Relaxed structures from a DFT study of cyclo[CCCH2CH2CCCH2CH] adsorbed on Ir(211)

They can include metastable forms and reference structures, such as a clean host or a free molecule. Learned potentials proposed many of the starting structures, and made any amorphous part.

A slab (C8H7Ir72), relaxed in rev-vdW-DF2 with the first 36 atoms held:
87
Lattice="10.5678 0 0 -2.1136 10.3543 0 0 0 25" pbc="T T F"
Ir 9.511 0.863 6
Ir 7.397 2.589 6
Ir 5.284 4.314 6
Ir 3.17 6.04 6
Ir 1.057 7.766 6
Ir -1.057 9.492 6
Ir 3.523 0 6.788
Ir 1.409 1.726 6.788
Ir -0.705 3.451 6.788
Ir 7.75 5.177 6.788
Ir 5.636 6.903 6.788
Ir 3.523 8.629 6.788
Ir 5.988 0.863 7.575
Ir 3.875 2.589 7.575
Ir 1.761 4.314 7.575
Ir -0.352 6.04 7.575
Ir 8.102 7.766 7.575
Ir 5.988 9.492 7.575
Ir 0 0 8.363
Ir 8.454 1.726 8.363
Ir 6.341 3.451 8.363
Ir 4.227 5.177 8.363
Ir 2.114 6.903 8.363
Ir 0 8.629 8.363
Ir 2.466 0.863 9.151
Ir 0.352 2.589 9.151
Ir 8.806 4.314 9.151
Ir 6.693 6.04 9.151
Ir 4.579 7.766 9.151
Ir 2.466 9.492 9.151
Ir 7.045 0 9.938
Ir 4.932 1.726 9.938
Ir 2.818 3.451 9.938
Ir 0.705 5.177 9.938
Ir -1.409 6.903 9.938
Ir 7.045 8.629 9.938
Ir 9.5 0.847 10.731
Ir 7.393 2.569 10.718
Ir 5.278 4.292 10.712
Ir 3.155 6.021 10.706
Ir 1.037 7.759 10.71
Ir -1.073 9.477 10.723
Ir 7.742 5.154 11.447
Ir 1.396 1.703 11.469
Ir 9.859 3.439 11.453
Ir 5.599 6.863 11.463
Ir 3.478 8.596 11.475
Ir 1.396 10.332 11.485
Ir 1.767 4.315 12.236
Ir 5.993 0.855 12.257
Ir 3.88 2.598 12.261
Ir -0.349 6.05 12.259
Ir 8.09 7.791 12.279
Ir 6.005 9.508 12.257
Ir 8.476 1.732 13.134
Ir 6.345 3.438 13.132
Ir -0.011 8.62 13.118
Ir 4.25 5.196 13.249
Ir 2.12 6.904 13.182
Ir 8.454 10.347 13.15
Ir 4.621 7.775 13.749
Ir 2.459 0.851 13.798
Ir 0.355 2.578 13.805
Ir 8.802 4.288 13.789
Ir 6.747 5.969 13.752
Ir 2.402 9.487 13.903
Ir 6.974 -0.001 14.521
Ir 4.873 1.701 14.507
Ir 2.783 3.429 14.517
Ir 0.67 5.13 14.5
Ir 9.096 6.841 14.51
Ir 6.96 8.485 14.63
C 3.477 5.34 15.218
C 2.333 6.266 15.179
C 4.227 8.801 15.695
C 5.276 7.849 15.806
C 2.77 8.715 15.922
H 5.224 4.576 16.159
C 2.119 7.351 16.23
H 1.036 7.538 16.321
C 4.468 5.346 16.372
H 2.384 9.498 16.59
C 5.225 6.68 16.774
H 6.255 6.387 17.025
H 2.464 6.989 17.219
H 3.927 5.006 17.275
H 4.776 7.069 17.703

A slab (C8H7Ir72), relaxed in rev-vdW-DF2 with the first 36 atoms held:
87
Lattice="10.5678 0 0 -2.1136 10.3543 0 0 0 25" pbc="T T F"
Ir 9.511 0.863 6
Ir 7.397 2.589 6
Ir 5.284 4.314 6
Ir 3.17 6.04 6
Ir 1.057 7.766 6
Ir -1.057 9.492 6
Ir 3.523 0 6.788
Ir 1.409 1.726 6.788
Ir -0.705 3.451 6.788
Ir 7.75 5.177 6.788
Ir 5.636 6.903 6.788
Ir 3.523 8.629 6.788
Ir 5.988 0.863 7.575
Ir 3.875 2.589 7.575
Ir 1.761 4.314 7.575
Ir -0.352 6.04 7.575
Ir 8.102 7.766 7.575
Ir 5.988 9.492 7.575
Ir 0 0 8.363
Ir 8.454 1.726 8.363
Ir 6.341 3.451 8.363
Ir 4.227 5.177 8.363
Ir 2.114 6.903 8.363
Ir 0 8.629 8.363
Ir 2.466 0.863 9.151
Ir 0.352 2.589 9.151
Ir 8.806 4.314 9.151
Ir 6.693 6.04 9.151
Ir 4.579 7.766 9.151
Ir 2.466 9.492 9.151
Ir 7.045 0 9.938
Ir 4.932 1.726 9.938
Ir 2.818 3.451 9.938
Ir 0.705 5.177 9.938
Ir -1.409 6.903 9.938
Ir 7.045 8.629 9.938
Ir 9.498 0.851 10.712
Ir 7.384 2.579 10.722
Ir 5.264 4.297 10.724
Ir 3.155 6.024 10.724
Ir 1.041 7.749 10.722
Ir -1.071 9.475 10.717
Ir 1.391 1.697 11.459
Ir 9.847 3.433 11.457
Ir 7.732 5.17 11.456
Ir 5.618 6.885 11.464
Ir 3.501 8.605 11.504
Ir 1.397 10.327 11.471
Ir 6.012 9.491 12.24
Ir 5.99 0.873 12.257
Ir 3.908 2.573 12.296
Ir 1.778 4.312 12.267
Ir -0.356 6.055 12.266
Ir 8.091 7.777 12.252
Ir 10.546 0.001 13.148
Ir 8.447 1.726 13.134
Ir 6.358 3.471 13.129
Ir 4.236 5.181 13.145
Ir 2.1 6.9 13.136
Ir -0.032 8.629 13.134
Ir 2.403 0.859 13.762
Ir 0.334 2.586 13.779
Ir 8.8 4.314 13.781
Ir 6.696 6.032 13.78
Ir 2.376 9.471 13.845
Ir 4.574 7.701 13.862
Ir 2.745 3.389 14.512
Ir 0.649 5.11 14.503
Ir 9.096 6.848 14.509
Ir 4.893 10.284 14.505
Ir 4.831 1.758 14.646
Ir 7.052 8.596 14.603
C 4.546 8.418 15.766
C 4.92 0.298 16.004
C 2.263 9.325 16.043
C 5.746 9.091 16.116
C 6.171 0.861 16.154
H 1.208 9.183 16.299
H 2.858 7.288 16.468
C 3.271 8.303 16.579
H 7.881 1.75 17.056
C 7.171 0.94 17.277
C 5.865 9.932 17.383
H 6.919 10.17 17.579
H 3.467 8.476 17.655
H 6.683 1.17 18.24
H 5.498 9.345 18.242
